Relaxed structures: WC on CdSe(000-1)

The contact is strained to fit the semiconductor's face, in one or more orientations, and the learned potential PET-MAD chose the terminations. DFT then relaxed each cell, with the semiconductor's middle held.

A periodic cell with two interfaces (C36Cd27Se34W45), relaxed in r2SCAN:
142
Lattice="8.6923 0 0 4.3461 7.5277 0 -3.3072 -2.3053 39.5263" pbc="T T T"
Cd 2.173 1.255 1.332
Cd 6.519 1.255 1.332
Cd 4.346 5.019 1.332
Cd 8.692 5.019 1.332
Se 0 0 2.212
Se 4.346 0 2.212
Se 2.173 3.764 2.212
Se 6.519 3.764 2.212
Cd 0 0 4.877
Cd 4.346 0 4.877
Cd 2.173 3.764 4.877
Cd 6.519 3.764 4.877
Se 2.173 1.255 5.757
Se 6.519 1.255 5.757
Se 4.346 5.019 5.757
Se 8.692 5.019 5.757
Cd 6.623 1.179 8.444
Cd 8.69 5.009 8.383
Cd 2.121 1.186 8.45
Cd 4.364 5.08 8.454
Se 4.376 -0.027 9.319
Se 6.55 3.735 9.313
Se 2.167 3.753 9.275
Se 0.031 -0.027 9.38
Cd 10.107 4.183 11.793
Cd 7.273 3.889 11.854
Cd 8.937 6.778 11.855
Se 7.141 0.863 12.349
Se 2.833 1.678 12.452
Se 4.292 4.181 12.451
Se 5.786 6.663 12.481
W -0.077 0.014 14.339
W 2.875 -0.011 14.337
W 4.294 2.507 14.348
W 5.773 4.994 14.337
W 8.689 4.995 14.311
W 5.75 0.052 14.396
W 1.384 2.522 14.376
W 7.151 2.479 14.394
W 2.835 5.019 14.377
C 4.306 -0.859 15.724
C 1.403 -0.841 15.714
C 7.194 -0.831 15.723
C 2.834 1.68 15.721
C 8.637 1.664 15.726
C 4.287 4.191 15.72
C 7.219 4.18 15.727
C 10.1 4.176 15.733
C 5.739 1.674 15.763
W -0.053 0.001 17.169
W 2.844 -0.004 17.171
W 5.738 -0.001 17.186
W 1.388 2.509 17.173
W 4.289 2.512 17.183
W 7.19 2.514 17.187
W 2.842 5.027 17.175
W 5.745 5.018 17.172
W 8.641 5.017 17.168
C 1.397 -0.838 18.58
C 4.291 -0.838 18.588
C 7.191 -0.835 18.588
C 2.842 1.67 18.581
C 5.738 1.674 18.595
C 8.639 1.67 18.588
C 4.293 4.185 18.585
C 7.192 4.186 18.588
C 10.088 4.183 18.586
W -0.051 -0.002 20.016
W 2.844 0 20.017
W 5.74 0 20.019
W 1.399 2.507 20.011
W 4.292 2.51 20.02
W 7.189 2.509 20.017
W 2.847 5.017 20.018
W 5.742 5.019 20.02
W 8.639 5.02 20.014
C -1.5 -0.835 21.44
C 1.398 -0.839 21.444
C 4.293 -0.832 21.438
C -0.049 1.67 21.424
C 2.849 1.671 21.439
C 5.738 1.671 21.437
C 1.401 4.182 21.424
C 4.298 4.183 21.445
C 7.188 4.184 21.437
W 1.398 2.51 22.838
W 7.191 2.509 22.843
W 8.639 5.017 22.844
W -0.051 -0.002 22.862
W 2.844 0 22.863
W 5.742 0 22.859
W 4.294 2.509 22.865
W 2.849 5.019 22.862
W 5.743 5.017 22.88
C -0.034 1.679 24.244
C 1.401 4.166 24.247
C -1.497 -0.833 24.311
C 1.395 -0.843 24.323
C 4.287 -0.84 24.291
C 2.832 1.679 24.298
C 5.74 1.672 24.291
C 4.296 4.182 24.324
C 7.196 4.174 24.272
W 7.245 2.448 25.632
W 1.389 2.518 25.628
W 8.709 5 25.637
W 2.875 0.017 25.698
W 5.754 -0.012 25.713
W -0.076 0.081 25.674
W 4.291 2.459 25.701
W 2.765 5.012 25.672
W 5.768 5 25.739
Se 1.374 -0.791 27.541
Se 7.384 4.065 27.526
Se 4.234 4.17 27.531
Se 7.134 0.955 27.63
Se 2.786 1.7 27.597
Se 9.955 5.841 27.635
Cd 5.374 5.242 30.136
Cd 3.195 1.479 30.283
Cd 7.519 1.458 30.278
Cd 9.722 5.27 30.281
Se -1.111 -1.055 31.109
Se 3.179 -1.036 31.082
Se 0.99 2.748 31.067
Se 5.363 2.75 31.079
Cd -1.134 -1.051 33.77
Cd 3.212 -1.051 33.77
Cd 1.039 2.713 33.77
Cd 5.385 2.713 33.77
Se 3.212 1.459 34.65
Se 7.558 1.459 34.65
Se 5.385 5.222 34.65
Se 9.731 5.222 34.65
Cd 3.212 1.459 37.314
Cd 7.558 1.459 37.314
Cd 5.385 5.222 37.314
Cd 9.731 5.222 37.314
Se -1.134 -1.051 38.194
Se 3.212 -1.051 38.194
Se 1.039 2.713 38.194
Se 5.385 2.713 38.194
